Relaxed surfaces of VN (Fm-3m)

Miller indices refer to the conventional cell with roughly a = 4.1 Å. A slab's termination, or an adsorbate's site, needn't be the most stable one. Unless it was free, the lattice is the bulk crystal's, which may come from another functional.

A (100) slab (6 N and 6 V atoms), relaxed in r2SCAN with the first 4 atoms held:
12
Lattice="2.9024 0 0 0 2.9024 0 0 0 25.143" pbc="T T F"
V 0 0 11.513
N 1.451 1.451 11.513
N 0 0 13.63
V 1.451 1.451 13.63
N 1.451 1.451 7.214
V 0 0 7.413
N 0 0 9.371
V 1.451 1.451 9.397
V 0 0 15.746
N 1.451 1.451 15.772
V 1.451 1.451 17.73
N 0 0 17.929
